Relaxed crystal structures

Li3TaS4 (P-43m), relaxed in r2SCAN:
{"group": "P-43m", "cell": {"a": 6.069}, "sites": [["Li", "3d", 0.5, 0, 0], ["Ta", "1a", 0, 0, 0], ["S", "4e", 0.2158, 0.2158, 0.2158]]}

Li3TaS4 (Pmn21), relaxed in r2SCAN:
{"group": "Pmn2_1", "cell": {"a": 7.954, "b": 6.889, "c": 6.373}, "sites": [["Li", "4b", 0.2469, 0.3288, 0.995], ["Li", "2a", 0.5, 0.8419, 0.992], ["Ta", "2a", 0, 0.8275, -0.0019], ["S", "4b", 0.236, 0.6721, 0.8832], ["S", "2a", 0, 0.1405, 0.8829], ["S", "2a", 0.5, 0.1751, 0.8549]]}

LiS4 (C2), relaxed in r2SCAN:
{"group": "C2", "cell": {"a": 6.287, "b": 6.81, "c": 12.669, "beta": 108.33}, "sites": [["Li", "2a", 0, 0, 0], ["Li", "2a", 0, 0.4661, 0], ["S", "4c", 0.7807, 0.2265, 0.0779], ["S", "4c", -0.0008, 0.1491, 0.2347], ["S", "4c", 0.8216, 0.1073, 0.3421], ["S", "4c", 0.8426, 0.3519, 0.442]]}

Li2Si2S5 (I-4), relaxed in r2SCAN:
{"group": "I-4", "cell": {"a": 8.981, "c": 14.162}, "sites": [["Li", "8g", 0.391, 0.8676, 0.1606], ["Si", "8g", 0.1716, 0.0879, 0.0848], ["S", "8g", 0.3416, 0.16, 0.1707], ["S", "8g", 0.2696, 0.9182, -0.0033], ["S", "4e", 0, 0, 0.1736]]}

Li3SbS4 (P-43m), relaxed in r2SCAN:
{"group": "P-43m", "cell": {"a": 6.121}, "sites": [["Li", "3d", 0.5, 0, 0], ["Sb", "1a", 0, 0, 0], ["S", "4e", 0.2198, 0.2198, 0.2198]]}

Li3TaS4 (P63mc), relaxed in r2SCAN:
{"group": "P6_3mc", "cell": {"a": 8.113, "c": 6.252}, "sites": [["Ta", "2b", "1/3", "2/3", 0], ["S", "2b", "1/3", "2/3", 0.3629], ["S", "6c", 0.176, 0.352, 0.9102], ["Li", "6c", 0.1631, 0.3262, 0.3136]]}

Li2B2S5 (Fmm2), relaxed in r2SCAN:
{"group": "Fmm2", "cell": {"a": 16.021, "b": 6.906, "c": 6.597}, "sites": [["Li", "8b", 0.25, 0.25, 0.0236], ["B", "8d", 0.0867, 0, 0.3501], ["S", "4a", 0, 0, 0.1747], ["S", "8d", 0.0647, 0, 0.6183], ["S", "8d", 0.1954, 0, 0.2785]]}

Li3TaS4 (Pmn21), relaxed in r2SCAN:
{"group": "Pmn2_1", "cell": {"a": 8.098, "b": 7.03, "c": 6.312}, "sites": [["Li", "4b", 0.2339, 0.3366, 0.985], ["Li", "2a", 0.5, 0.8308, 0.978], ["Ta", "2a", 0, 0.8274, 0.7895], ["S", "4b", 0.2365, 0.6726, 0.8826], ["S", "2a", 0, 0.1413, 0.8773], ["S", "2a", 0.5, 0.177, 0.9298]]}

Li2HgS2 (I4/mmm), relaxed in r2SCAN:
{"group": "I4/mmm", "cell": {"a": 4.427, "c": 13.542}, "sites": [["Hg", "2a", 0, 0, 0], ["Li", "4d", 0, 0.5, 0.25], ["S", "4e", 0, 0, 0.1703]]}

Li2HgS2 (I4/mmm), relaxed in PBEsol:
{"group": "I4/mmm", "cell": {"a": 4.44, "c": 13.332}, "sites": [["Li", "4d", 0, 0.5, 0.25], ["Hg", "2a", 0, 0, 0], ["S", "4e", 0, 0, 0.1723]]}

Li2Hg2S3 (Fmm2), relaxed in r2SCAN:
{"group": "Fmm2", "cell": {"a": 6.127, "b": 18.901, "c": 5.766}, "sites": [["Li", "8b", 0.25, 0.25, 0], ["Hg", "8c", 0, 0.0901, 0.0132], ["S", "4a", 0, 0, 0.2922], ["S", "8c", 0, 0.1849, 0.7545]]}

Li4HgS3 (P4/mmm), relaxed in r2SCAN:
{"group": "P4/mmm", "cell": {"a": 4.216, "c": 9.726}, "sites": [["Hg", "1a", 0, 0, 0], ["S", "2g", 0, 0, 0.2368], ["Li", "4i", 0, 0.5, 0.3539], ["S", "1d", 0.5, 0.5, 0.5]]}
